Relaxed point defects in Bi4As2S3 (R-3m)

Each is one defect in a periodic cell, named by the atoms that it adds and removes. Nearby atoms may have rearranged, and its site needn't be the most stable one. Unless it was free, the lattice is the bulk crystal's, which may come from another functional.

One Bi vacancy (As14Bi27S21), relaxed in r2SCAN+rVV10:
62
Lattice="8.1045 7.0187 0 -10.1306 3.5093 0 -20.2612 4.6791 17.71" pbc="T T T"
S 4.042 6.99 0.004
Bi -1.953 1.182 1.888
Bi -8.211 4.672 1.903
Bi -4.012 4.673 1.873
Bi -2.076 8.026 1.898
Bi 1.988 8.059 1.866
Bi -6.223 8.201 1.868
S 1.997 5.84 3.231
S -4.051 2.313 3.286
S -6.169 5.821 3.298
S -2.172 5.838 3.316
S -4.1 9.311 3.26
S -0.03 9.251 3.296
S -10.144 5.653 3.356
Bi -10.324 3.189 5.948
Bi -10.329 10.202 5.943
Bi -6.266 3.198 5.958
Bi -12.342 6.704 5.959
Bi -8.304 6.711 5.953
Bi -4.254 6.707 5.972
Bi -6.279 10.205 5.962
As -12.36 4.355 7.44
As -8.311 4.359 7.431
As -14.386 7.861 7.449
As -10.34 7.867 7.449
As -2.226 7.856 7.445
As -8.324 11.375 7.436
As -6.308 7.867 7.464
As -13.964 3.855 10.232
As -20.049 7.363 10.225
As -15.998 7.36 10.219
As -11.944 7.36 10.213
As -7.876 7.373 10.209
As -13.969 10.878 10.226
As -9.916 10.879 10.216
Bi -16.011 5.015 11.715
Bi -11.953 5.019 11.72
Bi -18.036 8.532 11.706
Bi -13.984 8.523 11.706
Bi -9.93 8.526 11.696
Bi -16.01 12.036 11.724
Bi -11.955 12.035 11.717
S -18.224 5.962 14.424
S -24.213 9.355 14.441
S -16.178 9.438 14.439
S -22.212 5.861 14.455
S -20.227 9.389 14.455
S -12.155 9.357 14.451
S -18.236 12.865 14.45
Bi -20.212 7.042 15.929
Bi -16.255 7.041 15.941
Bi -22.267 10.521 15.935
Bi -14.154 10.546 15.894
Bi -18.215 10.566 15.919
Bi -20.209 13.999 15.94
Bi -24.243 7.101 15.956
S -26.33 8.204 17.614
S -20.237 11.805 17.643
S -20.267 4.704 17.7
S -18.16 8.122 17.662
S -22.345 8.183 17.699
S -24.288 11.677 17.702
